Relaxed crystal structures

ThPt (Cmcm), relaxed in r2SCAN+rVV10:
{"group": "Cmcm", "cell": {"a": 3.917, "b": 11.218, "c": 4.435}, "sites": [["Th", "4c", 0, 0.1361, 0.25], ["Pt", "4c", 0, 0.4042, 0.25]]}

ThPt2 (I4/mmm), relaxed in r2SCAN+rVV10:
{"group": "I4/mmm", "cell": {"a": 4.154, "c": 14.458}, "sites": [["Th", "4e", 0, 0, 0.1561], ["Pt", "4e", 0, 0, 0.3639], ["Pt", "4c", 0, 0.5, 0]]}

ThPtSn (F-43m), relaxed in r2SCAN+rVV10:
{"group": "F-43m", "cell": {"a": 6.772}, "sites": [["Th", "4a", 0, 0, 0], ["Sn", "4b", 0.5, 0.5, 0.5], ["Pt", "4c", 0.25, 0.25, 0.25]]}

BaThPt2 (Pmmn), relaxed in r2SCAN+rVV10:
{"group": "Pmmn", "origin": 2, "cell": {"a": 4.03, "b": 4.539, "c": 11.681}, "sites": [["Th", "2a", 0.25, 0.25, 0.1115], ["Pt", "2a", 0.25, 0.25, 0.8666], ["Pt", "2b", 0.25, 0.75, 0.7038], ["Ba", "2b", 0.25, 0.75, 0.3846]]}

BaTh4Pt5 (Cmcm), relaxed in r2SCAN+rVV10:
{"group": "Cmcm", "cell": {"a": 3.953, "b": 57.324, "c": 4.455}, "sites": [["Th", "4c", 0, 0.0265, 0.25], ["Th", "4c", 0, 0.4293, 0.25], ["Th", "4c", 0, 0.6237, 0.25], ["Th", "4c", 0, 0.8307, 0.25], ["Pt", "4c", 0, 0.4814, 0.25], ["Pt", "4c", 0, 0.0782, 0.25], ["Pt", "4c", 0, 0.8845, 0.25], ["Pt", "4c", 0, 0.6734, 0.25], ["Pt", "4c", 0, 0.2925, 0.25], ["Ba", "4c", 0, 0.2262, 0.25]]}

Th7Pt3 (P63mc), relaxed in r2SCAN+rVV10:
{"group": "P6_3mc", "cell": {"a": 10.068, "c": 6.345}, "sites": [["Th", "2b", "1/3", "2/3", 0.04], ["Th", "6c", 0.1285, 0.8715, 0.1931], ["Th", "6c", 0.5423, 0.4577, -0.0219], ["Pt", "6c", 0.8113, 0.1887, 0.2562]]}

KThPt2 (Pmmn), relaxed in r2SCAN+rVV10:
{"group": "Pmmn", "origin": 2, "cell": {"a": 4.076, "b": 4.475, "c": 11.51}, "sites": [["Th", "2a", 0.25, 0.25, 0.1135], ["Pt", "2a", 0.25, 0.25, 0.8624], ["Pt", "2b", 0.25, 0.75, 0.7137], ["K", "2b", 0.25, 0.75, 0.3998]]}

BaTh3Ir2Pt2 (Pmmn), relaxed in r2SCAN+rVV10:
{"group": "Pmmn", "origin": 2, "cell": {"a": 3.96, "b": 4.353, "c": 22.984}, "sites": [["Th", "2a", 0.25, 0.25, 0.0531], ["Ir", "2a", 0.25, 0.25, 0.9269], ["Ir", "2b", 0.25, 0.75, 0.8321], ["Th", "2b", 0.25, 0.75, 0.1819], ["Th", "2b", 0.25, 0.75, 0.7063], ["Pt", "2b", 0.25, 0.75, 0.3101], ["Pt", "2a", 0.25, 0.25, 0.3937], ["Ba", "2a", 0.25, 0.25, 0.5604]]}

ThPtSi (I41md), relaxed in r2SCAN+rVV10:
{"group": "I4_1md", "cell": {"a": 4.156, "c": 14.7}, "sites": [["Th", "4a", 0, 0, 0], ["Pt", "4a", 0, 0, 0.5857], ["Si", "4a", 0, 0, 0.4192]]}

SrThPt2 (Pmmn), relaxed in r2SCAN+rVV10:
{"group": "Pmmn", "origin": 2, "cell": {"a": 3.979, "b": 4.519, "c": 11.2}, "sites": [["Th", "2a", 0.25, 0.25, 0.1175], ["Pt", "2a", 0.25, 0.25, 0.8582], ["Pt", "2b", 0.25, 0.75, 0.689], ["Sr", "2b", 0.25, 0.75, 0.3907]]}

BaTh4IrPt4 (Cmcm), relaxed in r2SCAN+rVV10:
{"group": "Cmcm", "cell": {"a": 3.946, "b": 57.463, "c": 4.406}, "sites": [["Th", "4c", 0, 0.0255, 0.25], ["Th", "4c", 0, 0.4312, 0.25], ["Th", "4c", 0, 0.6226, 0.25], ["Th", "4c", 0, 0.8312, 0.25], ["Ir", "4c", 0, 0.4808, 0.25], ["Pt", "4c", 0, 0.0783, 0.25], ["Pt", "4c", 0, 0.8846, 0.25], ["Pt", "4c", 0, 0.6729, 0.25], ["Pt", "4c", 0, 0.2929, 0.25], ["Ba", "4c", 0, 0.2261, 0.25]]}
